Relaxed crystal structures

YFeO3 (Pnma), relaxed in HSE06:
{"group": "Pnma", "cell": {"a": 5.58, "b": 7.612, "c": 5.273}, "sites": [["Y", "4c", 0.0683, 0.25, 0.4809], ["Fe", "4a", 0, 0, 0], ["O", "4c", 0.4588, 0.25, 0.6127], ["O", "8d", 0.1961, 0.5582, 0.6938]]}

YMoO3 (Pnma), relaxed in HSE06:
{"group": "Pnma", "cell": {"a": 5.776, "b": 7.773, "c": 5.382}, "sites": [["Y", "4c", 0.0702, 0.25, 0.4784], ["Mo", "4a", 0, 0, 0], ["O", "4c", 0.4375, 0.25, 0.6348], ["O", "8d", 0.193, 0.5644, 0.6846]]}

Y2Tc2O7 (Fd-3m), relaxed in HSE06:
{"group": "Fd-3m", "origin": 2, "cell": {"a": 10.188}, "sites": [["Y", "16d", 0.5, 0.5, 0.5], ["Tc", "16c", 0, 0, 0], ["O", "48f", 0.3357, 0.125, 0.125], ["O", "8b", 0.375, 0.375, 0.375]]}

Y2CuO4 (Cmce), relaxed in HSE06:
{"group": "Cmce", "cell": {"a": 11.734, "b": 5.459, "c": 5.456}, "sites": [["Y", "8d", 0.3463, 0, 0], ["Cu", "4a", 0, 0, 0], ["O", "8f", 0, 0.2981, 0.2026], ["O", "8e", 0.25, 0.241, 0.25]]}

Y2CuO4 (P21/c), relaxed in HSE06:
{"group": "P2_1/c", "cell": {"a": 6.28, "b": 5.44, "c": 5.476, "beta": 111.1}, "sites": [["Y", "4e", 0.6919, -0.0142, 0.3319], ["Cu", "2a", 0, 0, 0], ["O", "4e", 0.0243, 0.2027, 0.3079], ["O", "4e", 0.5183, 0.2518, 0.5003]]}

YRuO4 (P21/c), relaxed in HSE06:
{"group": "P2_1/c", "cell": {"a": 7.423, "b": 5.286, "c": 7.358, "beta": 99.46}, "sites": [["Y", "4e", 0.3432, 0.7826, 0.106], ["Ru", "4e", 0.1645, 0.2699, 0.3029], ["O", "4e", 0.1704, 0.1374, 0.0563], ["O", "4e", 0.0612, 0.598, 0.201], ["O", "4e", 0.3877, 0.4785, 0.3246], ["O", "4e", 0.3147, -0.0058, 0.3773]]}

YCoO3 (Pnma), relaxed in HSE06:
{"group": "Pnma", "cell": {"a": 5.376, "b": 7.342, "c": 5.13}, "sites": [["Y", "4c", 0.0669, 0.25, 0.4829], ["Co", "4a", 0, 0, 0], ["O", "4c", 0.4736, 0.25, 0.5955], ["O", "8d", 0.2009, 0.5486, 0.6965]]}

YOsO4 (P21/c), relaxed in HSE06:
{"group": "P2_1/c", "cell": {"a": 7.495, "b": 5.313, "c": 7.376, "beta": 99.23}, "sites": [["Y", "4e", 0.3447, 0.7807, 0.1088], ["Os", "4e", 0.1645, 0.2705, 0.3018], ["O", "4e", 0.1718, 0.1354, 0.0568], ["O", "4e", 0.0603, 0.593, 0.2017], ["O", "4e", 0.3884, 0.4742, 0.324], ["O", "4e", 0.312, -0.0122, 0.379]]}

Y2Os2O7 (Fd-3m), relaxed in HSE06:
{"group": "Fd-3m", "origin": 2, "cell": {"a": 10.162}, "sites": [["Y", "16d", 0.5, 0.5, 0.5], ["Os", "16c", 0, 0, 0], ["O", "48f", 0.3372, 0.125, 0.125], ["O", "8b", 0.375, 0.375, 0.375]]}

YOsO4 (P-1), relaxed in HSE06:
{"group": "P-1", "cell": {"a": 7.513, "b": 5.323, "c": 7.375, "alpha": 89.34, "beta": 99.69, "gamma": 93.03}, "sites": [["Y", "2i", 0.328, 0.798, 0.1041], ["Y", "2i", 0.3703, 0.7361, 0.6099], ["Os", "2i", 0.1657, 0.282, 0.3022], ["Os", "2i", 0.1665, 0.2425, 0.7983], ["O", "2i", 0.1723, 0.1531, 0.0559], ["O", "2i", 0.1761, 0.3789, 0.5546], ["O", "2i", 0.0607, 0.5967, 0.2041], ["O", "2i", 0.0505, 0.9229, 0.7022], ["O", "2i", 0.39, 0.5012, 0.3222], ["O", "2i", 0.3868, 0.0493, 0.8246], ["O", "2i", 0.3299, 1.0189, 0.3803], ["O", "2i", 0.3048, 0.541, 0.8731]]}

YOsO4 (Pc), relaxed in HSE06:
{"group": "Pc", "cell": {"a": 5.565, "b": 4.92, "c": 5.487, "beta": 104.72}, "sites": [["Y", "2a", 0, 0.2165, 0], ["Os", "2a", 0.4512, 0.2563, 0.5389], ["O", "2a", 0.1157, 0.386, 0.4029], ["O", "2a", 0.3076, 0.0311, 0.7746], ["O", "2a", 0.5661, 0.4861, 0.3054], ["O", "2a", 0.7589, 0.0729, 0.6408]]}

YOsO4 (P21), relaxed in HSE06:
{"group": "P2_1", "cell": {"a": 7.634, "b": 5.298, "c": 7.374, "beta": 102.6}, "sites": [["Y", "2a", 0.3206, 0.535, 0.8466], ["Y", "2a", 0.3896, 0.4704, 0.3496], ["Os", "2a", 0.1659, 0.0341, 0.0485], ["Os", "2a", 0.1667, 0.0315, 0.5469], ["O", "2a", 0.0594, 0.3637, 0.955], ["O", "2a", 0.0306, 0.3256, 0.5647], ["O", "2a", 0.3987, 0.225, 0.0724], ["O", "2a", 0.3762, 0.2443, 0.6329], ["O", "2a", 0.2942, 0.7342, 0.119], ["O", "2a", 0.3424, 0.7533, 0.5631], ["O", "2a", 0.1674, 0.9191, 0.7976], ["O", "2a", 0.1873, 0.1434, 0.3018]]}
